Relaxed structures: Fd-3m ZnGa2O4(100) on Fd-3m CoAl2O4(100)

1 cell of ZnGa2O4(100) on 1 of CoAl2O4(100), with [011] along [011]; the film is strained by −3.1% and −3.1% in the plane and +3.7% along its normal. The learned potential PET-MAD placed the film on the substrate, for up to three pairs of terminations. DFT then relaxed up to 6 Å on each side of the interface, with the rest of the substrate held and the rest of the film rigid, and the same atoms of each slab alone.

The interface (18 Al, 9 Co, 18 Ga, 72 O and 9 Zn atoms), relaxed in r2SCAN+rVV10:
126
Lattice="5.7049 0 0 0 5.7049 0 0 0 51.84" pbc="T T F"
O 1.255 5.503 6.815
O 4.094 4.053 7.334
Al 5.629 4.783 7.482
Co 2.711 5.496 7.974
O 5.605 1.723 8.99
Al 4.186 2.963 9.029
O 2.789 1.593 9.143
O 0.092 4.169 9.157
Al 1.334 2.791 9.38
O 2.704 4.104 9.393
Co 5.703 0.186 10.199
O 4.093 2.849 11.049
Al 2.878 1.41 11.188
O 1.567 2.779 11.188
Al 2.834 4.267 11.226
O 1.576 0.01 11.321
O 4.118 0 11.308
Co 5.631 2.852 12.231
O 2.852 1.263 13.108
O 2.852 4.442 13.108
Al 1.426 0 13.224
Al 4.279 0 13.224
O 0 1.263 13.34
O 0 4.442 13.34
Co 2.852 2.852 14.233
O 1.263 0 15.126
O 4.442 0 15.126
Al 0 1.426 15.241
Al 0 4.279 15.241
O 1.263 2.852 15.357
O 4.442 2.852 15.357
Co 2.852 0 16.25
O 0 1.59 17.142
O 0 4.115 17.142
Al 1.426 2.852 17.258
Al 4.279 2.852 17.258
O 2.852 1.59 17.374
O 2.852 4.115 17.374
Co 0 0 18.267
O 1.59 2.852 19.16
O 4.115 2.852 19.16
Al 2.852 1.426 19.275
Al 2.852 4.279 19.275
O 1.59 0 19.391
O 4.115 0 19.391
Co 0.001 2.853 20.285
O 2.853 1.264 21.175
O 2.853 4.442 21.175
Al 1.427 0.001 21.292
Al 4.279 0.001 21.287
O 5.704 1.262 21.404
O 5.704 4.445 21.404
Co 2.864 2.853 22.301
O 1.266 0.001 23.196
O 4.439 0.001 23.183
Al 5.7 1.424 23.306
Al 5.7 4.284 23.307
O 1.249 2.854 23.382
O 4.443 2.854 23.442
Co 2.861 0.002 24.318
O 5.684 1.548 25.218
O 5.684 4.16 25.218
Ga 1.443 2.854 25.36
Al 4.31 2.854 25.357
O 2.92 1.568 25.473
O 2.92 4.14 25.473
Zn 0.032 0.002 26.396
O 1.566 2.855 27.349
O 4.241 2.855 27.287
Ga 2.901 1.431 27.469
Ga 2.901 4.278 27.469
O 1.568 0.002 27.595
O 4.221 0.002 27.614
Zn 0.028 2.855 28.538
O 2.895 1.334 29.473
O 2.895 4.376 29.474
Ga 1.467 0.002 29.608
Ga 4.319 0.003 29.617
O 0.042 1.332 29.75
O 0.04 4.378 29.749
Zn 2.893 2.855 30.689
O 4.418 0.007 31.623
O 1.37 5.702 31.623
Ga 0.042 1.428 31.76
Ga 0.041 4.28 31.759
O 1.37 2.851 31.896
O 4.418 2.859 31.896
Zn 2.894 0.002 32.839
O 0.037 1.526 33.783
O 0.046 4.183 33.781
Ga 1.467 2.854 33.917
Ga 4.32 2.855 33.919
O 2.89 1.525 34.054
O 2.897 4.182 34.054
Zn 0.043 0.001 34.997
O 4.222 2.85 35.94
O 1.565 2.86 35.94
Ga 2.894 1.428 36.075
Ga 2.894 4.281 36.076
O 1.565 0.007 36.213
O 4.223 5.703 36.212
Zn 0.042 2.855 37.156
O 2.898 1.33 38.098
O 2.89 4.378 38.099
Ga 1.468 0.002 38.235
Ga 4.319 0.002 38.234
O 0.045 1.329 38.37
O 0.038 4.378 38.371
Zn 2.821 2.855 39.301
O 1.372 0.003 40.26
O 4.422 5.693 40.257
Ga 0.034 1.446 40.377
Ga 0.075 4.289 40.391
O 4.396 2.921 40.453
O 1.344 2.868 40.556
Zn 2.89 5.555 41.464
O 5.617 1.55 42.317
Ga 4.21 2.924 42.367
O 2.955 1.48 42.596
O 5.696 4.153 42.618
Ga 1.382 2.74 42.763
O 2.778 4.074 42.767
Zn 5.604 0.161 43.733
Ga 2.825 0.83 44.427
O 1.234 1.585 44.497
O 4.248 0.107 45.033

The strained slab of Fd-3m ZnGa2O4(100) alone (18 Ga, 36 O and 9 Zn atoms), relaxed in r2SCAN+rVV10:
63
Lattice="5.7049 0 0 0 5.7049 0 0 0 33.6" pbc="T T F"
O 0.127 4.208 6.777
O 1.613 1.197 7.307
Ga 0.849 2.785 7.38
Zn 0.2 5.577 8.062
Ga 2.777 1.344 9.039
O 4.114 2.739 9.032
O 1.52 2.916 9.203
O 4.196 5.659 9.198
Ga 2.964 4.17 9.438
O 1.589 5.576 9.487
Zn 5.597 2.853 10.335
O 2.902 1.306 11.244
O 2.958 4.36 11.345
Ga 4.328 0.04 11.402
Ga 1.484 5.7 11.422
O 0.045 1.335 11.54
O 0.028 4.385 11.543
Zn 2.894 2.787 12.495
O 4.416 0.008 13.426
O 1.369 5.704 13.427
Ga 0.04 1.43 13.563
Ga 0.04 4.282 13.562
O 1.369 2.852 13.699
O 4.417 2.861 13.7
Zn 2.893 0.004 14.643
O 0.036 1.527 15.586
O 0.045 4.184 15.585
Ga 1.466 2.855 15.721
Ga 4.319 2.856 15.722
O 2.889 1.527 15.858
O 2.896 4.183 15.857
Zn 0.041 0.003 16.801
O 1.564 2.861 17.743
O 4.221 2.851 17.743
Ga 2.892 1.429 17.879
Ga 2.893 4.282 17.88
O 1.564 0.008 18.016
O 4.222 0 18.016
Zn 0.04 2.856 18.959
O 2.897 1.332 19.901
O 2.889 4.38 19.903
Ga 1.466 0.004 20.039
Ga 4.318 0.003 20.037
O 0.044 1.331 20.174
O 0.036 4.379 20.174
Zn 2.82 2.856 21.104
O 1.371 0.004 22.063
O 4.421 5.694 22.061
Ga 0.033 1.447 22.18
Ga 0.074 4.291 22.194
O 4.395 2.923 22.257
O 1.343 2.869 22.359
Zn 2.889 5.556 23.268
O 5.615 1.551 24.12
Ga 4.209 2.925 24.171
O 2.954 1.481 24.4
O 5.694 4.154 24.421
Ga 1.381 2.741 24.567
O 2.777 4.075 24.571
Zn 5.603 0.162 25.536
Ga 2.824 0.831 26.231
O 1.232 1.586 26.3
O 4.247 0.109 26.836

The interface (18 Al, 9 Co, 18 Ga, 72 O and 9 Zn atoms), relaxed in r2SCAN+rVV10:
126
Lattice="5.7049 0 0 0 5.7049 0 0 0 51.84" pbc="T T F"
O 1.215 5.287 6.777
O 4.208 3.502 7.266
Al 5.591 4.462 7.355
Co 2.369 5.655 8.166
Al 4.192 2.875 8.989
O 5.655 1.711 9.075
O 0.076 4.184 9.13
O 2.759 1.579 9.197
Al 1.321 2.836 9.416
O 2.737 4.114 9.353
Co 5.692 0.146 10.197
O 4.084 2.843 11.058
Al 2.868 1.418 11.218
O 1.577 2.819 11.203
Al 2.855 4.276 11.218
O 1.582 0.011 11.326
O 4.117 0.002 11.317
Co 5.626 2.852 12.234
O 2.852 1.263 13.115
O 2.852 4.442 13.115
Al 1.426 0 13.231
Al 4.279 0 13.231
O 0 1.263 13.346
O 0 4.442 13.346
Co 2.852 2.852 14.239
O 1.263 0 15.132
O 4.442 0 15.132
Al 0 1.426 15.248
Al 0 4.279 15.248
O 1.263 2.852 15.363
O 4.442 2.852 15.363
Co 2.852 0 16.256
O 0 1.59 17.149
O 0 4.115 17.149
Al 1.426 2.852 17.265
Al 4.279 2.852 17.265
O 2.852 1.59 17.38
O 2.852 4.115 17.38
Co 0 0 18.273
O 1.59 2.852 19.166
O 4.115 2.852 19.166
Al 2.852 1.426 19.282
Al 2.852 4.279 19.282
O 1.59 0 19.397
O 4.115 0 19.397
Co 0.001 2.853 20.292
O 2.853 1.264 21.182
O 2.853 4.442 21.182
Al 1.427 0.001 21.3
Al 4.279 0 21.294
O 5.703 1.261 21.411
O 5.703 4.445 21.411
Co 2.864 2.853 22.308
O 1.266 0.001 23.203
O 4.439 0.001 23.19
Al 5.699 1.424 23.314
Al 5.699 4.284 23.314
O 1.248 2.854 23.389
O 4.443 2.854 23.449
Co 2.861 0.002 24.326
O 5.683 1.548 25.226
O 5.683 4.161 25.225
Ga 1.442 2.854 25.366
Al 4.308 2.854 25.363
O 2.919 1.569 25.48
O 2.919 4.14 25.48
Zn 0.031 0.002 26.403
O 4.239 2.855 27.294
O 1.565 2.855 27.356
Ga 2.9 1.431 27.475
Ga 2.9 4.279 27.475
O 1.566 0.002 27.601
O 4.221 0.003 27.62
Zn 0.027 2.855 28.545
O 2.894 1.334 29.48
O 2.894 4.377 29.48
Ga 1.465 0.002 29.613
Ga 4.318 0.004 29.622
O 0.041 1.332 29.755
O 0.039 4.378 29.755
Zn 2.892 2.855 30.695
O 4.417 0.008 31.629
O 1.369 5.703 31.629
Ga 0.041 1.429 31.765
Ga 0.04 4.281 31.764
O 1.369 2.851 31.902
O 4.417 2.86 31.902
Zn 2.893 0.003 32.845
O 0.036 1.526 33.788
O 0.045 4.183 33.787
Ga 1.466 2.855 33.923
Ga 4.319 2.855 33.924
O 2.889 1.526 34.06
O 2.897 4.183 34.059
Zn 0.042 0.002 35.003
O 1.564 2.86 35.945
O 4.221 2.851 35.946
Ga 2.893 1.428 36.081
Ga 2.893 4.281 36.082
O 1.564 0.007 36.219
O 4.222 5.704 36.218
Zn 0.041 2.855 37.161
O 2.897 1.331 38.104
O 2.889 4.379 38.105
Ga 1.466 0.003 38.241
Ga 4.319 0.002 38.24
O 0.044 1.33 38.376
O 0.036 4.378 38.377
Zn 2.975 2.854 39.306
O 4.414 0.001 40.259
O 1.357 5.694 40.276
Ga 0.023 1.434 40.402
O 1.383 2.877 40.441
Ga 0.013 4.277 40.385
O 4.449 2.863 40.56
Zn 2.913 5.596 41.478
Ga 1.609 2.876 42.329
O 0.142 1.554 42.397
O 0.132 4.169 42.542
O 2.874 1.472 42.653
O 2.965 4.096 42.704
Ga 4.411 2.847 42.849
Zn 0.549 0.042 43.577
Ga 2.998 1.206 44.602
O 4.403 2.238 44.659
O 1.617 0.291 45.071

The strained slab of Fd-3m ZnGa2O4(100) alone (18 Ga, 36 O and 9 Zn atoms), relaxed in r2SCAN+rVV10:
63
Lattice="5.7049 0 0 0 5.7049 0 0 0 33.6" pbc="T T F"
O 0.128 4.207 6.761
O 1.615 1.196 7.291
Ga 0.851 2.784 7.363
Zn 0.202 5.575 8.046
Ga 2.778 1.343 9.024
O 4.115 2.739 9.017
O 1.521 2.916 9.187
O 4.198 5.659 9.183
Ga 2.966 4.17 9.422
O 1.591 5.575 9.471
Zn 5.598 2.852 10.319
O 2.902 1.306 11.228
O 2.959 4.359 11.329
Ga 4.329 0.04 11.385
Ga 1.485 5.699 11.406
O 0.046 1.335 11.523
O 0.029 4.384 11.527
Zn 2.895 2.787 12.479
O 4.417 0.008 13.41
O 1.369 5.704 13.41
Ga 0.041 1.43 13.547
Ga 0.04 4.282 13.546
O 1.37 2.852 13.683
O 4.417 2.861 13.683
Zn 2.893 0.004 14.626
O 0.037 1.527 15.57
O 0.045 4.184 15.568
Ga 1.466 2.855 15.704
Ga 4.319 2.856 15.706
O 2.889 1.527 15.841
O 2.897 4.183 15.841
Zn 0.042 0.003 16.784
O 1.564 2.861 17.727
O 4.221 2.851 17.727
Ga 2.893 1.429 17.862
Ga 2.893 4.282 17.863
O 1.565 0.008 18
O 4.222 0 18
Zn 0.041 2.856 18.943
O 2.897 1.332 19.885
O 2.889 4.38 19.887
Ga 1.467 0.004 20.022
Ga 4.319 0.003 20.021
O 0.044 1.331 20.157
O 0.037 4.379 20.158
Zn 2.976 2.855 21.087
O 4.414 0.001 22.04
O 1.357 5.694 22.057
Ga 0.024 1.435 22.183
O 1.383 2.878 22.222
Ga 0.013 4.278 22.166
O 4.449 2.864 22.341
Zn 2.914 5.597 23.259
Ga 1.609 2.877 24.11
O 0.142 1.555 24.178
O 0.133 4.17 24.323
O 2.874 1.473 24.434
O 2.965 4.096 24.485
Ga 4.411 2.848 24.63
Zn 0.549 0.042 25.358
Ga 2.998 1.207 26.384
O 4.403 2.239 26.44
O 1.617 0.291 26.852

The interface (18 Al, 9 Co, 18 Ga, 72 O and 9 Zn atoms), relaxed in r2SCAN+rVV10:
126
Lattice="5.7049 0 0 0 5.7049 0 0 0 51.84" pbc="T T F"
O 1.215 5.287 6.796
O 4.208 3.502 7.286
Al 5.591 4.462 7.375
Co 2.369 5.655 8.186
Al 4.192 2.875 9.008
O 5.655 1.711 9.095
O 0.076 4.184 9.149
O 2.759 1.579 9.217
Al 1.321 2.836 9.436
O 2.737 4.114 9.373
Co 5.692 0.146 10.216
O 4.084 2.843 11.078
Al 2.868 1.418 11.238
O 1.577 2.819 11.223
Al 2.855 4.276 11.238
O 1.582 0.011 11.346
O 4.117 0.002 11.337
Co 5.626 2.852 12.254
O 2.852 1.263 13.135
O 2.852 4.442 13.135
Al 1.426 0 13.251
Al 4.279 0 13.251
O 0 1.263 13.366
O 0 4.442 13.366
Co 2.852 2.852 14.259
O 1.263 0 15.152
O 4.442 0 15.152
Al 0 1.426 15.268
Al 0 4.279 15.268
O 1.263 2.852 15.383
O 4.442 2.852 15.383
Co 2.852 0 16.276
O 0 1.59 17.169
O 0 4.115 17.169
Al 1.426 2.852 17.285
Al 4.279 2.852 17.285
O 2.852 1.59 17.4
O 2.852 4.115 17.4
Co 0 0 18.293
O 1.59 2.852 19.186
O 4.115 2.852 19.186
Al 2.852 1.426 19.302
Al 2.852 4.279 19.302
O 1.59 0 19.417
O 4.115 0 19.417
Co 0.001 2.853 20.317
O 2.853 1.261 21.21
O 2.853 4.445 21.21
Al 1.411 0 21.308
Al 4.294 0.001 21.304
O 5.704 1.266 21.43
O 5.703 4.439 21.43
Co 2.866 2.853 22.338
O 1.231 0.001 23.207
O 4.475 0.001 23.195
Al 5.701 1.423 23.378
O 1.237 2.853 23.414
Al 5.701 4.284 23.378
O 4.461 2.853 23.474
Co 2.858 0.002 24.151
O 2.916 1.557 25.377
O 5.682 1.554 25.354
Ga 1.493 2.854 25.374
Al 4.262 2.854 25.371
O 2.916 4.151 25.377
O 5.682 4.154 25.353
Zn 2.867 0.002 26.614
O 4.394 2.855 27.293
Ga 0.003 1.43 27.429
O 1.316 2.855 27.356
Ga 0.002 4.281 27.429
O 1.294 0.003 27.635
O 4.425 0.003 27.654
Zn 2.876 2.856 28.545
O 0.007 1.34 29.488
O 0.008 4.371 29.489
Ga 1.419 0.003 29.64
Ga 4.304 0.004 29.648
O 2.861 1.329 29.753
O 2.862 4.383 29.753
Zn 0.01 2.856 30.697
O 4.19 0.008 31.639
O 1.533 5.703 31.64
Ga 2.861 1.429 31.776
Ga 2.861 4.281 31.775
O 1.532 2.852 31.912
O 4.19 2.86 31.913
Zn 0.009 0.003 32.855
O 2.865 1.527 33.799
O 2.857 4.184 33.798
Ga 1.436 2.855 33.934
Ga 4.287 2.856 33.935
O 0.013 1.526 34.071
O 0.005 4.183 34.07
Zn 2.86 0.002 35.014
O 1.337 2.861 35.956
O 4.385 2.851 35.956
Ga 0.009 1.429 36.092
Ga 0.009 4.282 36.093
O 1.337 0.008 36.229
O 4.385 5.704 36.229
Zn 2.861 2.856 37.172
O 0.004 1.331 38.114
O 0.013 4.379 38.116
Ga 1.435 0.003 38.252
Ga 4.288 0.003 38.251
O 2.857 1.331 38.387
O 2.865 4.379 38.388
Zn 0.081 2.856 39.318
O 1.531 0.004 40.276
O 4.186 5.694 40.274
Ga 2.869 1.447 40.393
Ga 2.827 4.29 40.407
O 4.212 2.922 40.47
O 1.559 2.869 40.572
Zn 0.013 5.556 41.481
O 2.991 1.551 42.333
Ga 4.398 2.925 42.384
O 5.652 1.48 42.613
O 2.912 4.154 42.634
Ga 1.521 2.741 42.78
O 0.124 4.075 42.784
Zn 3.003 0.162 43.749
Ga 0.077 0.831 44.444
O 1.669 1.586 44.513
O 4.36 0.108 45.049
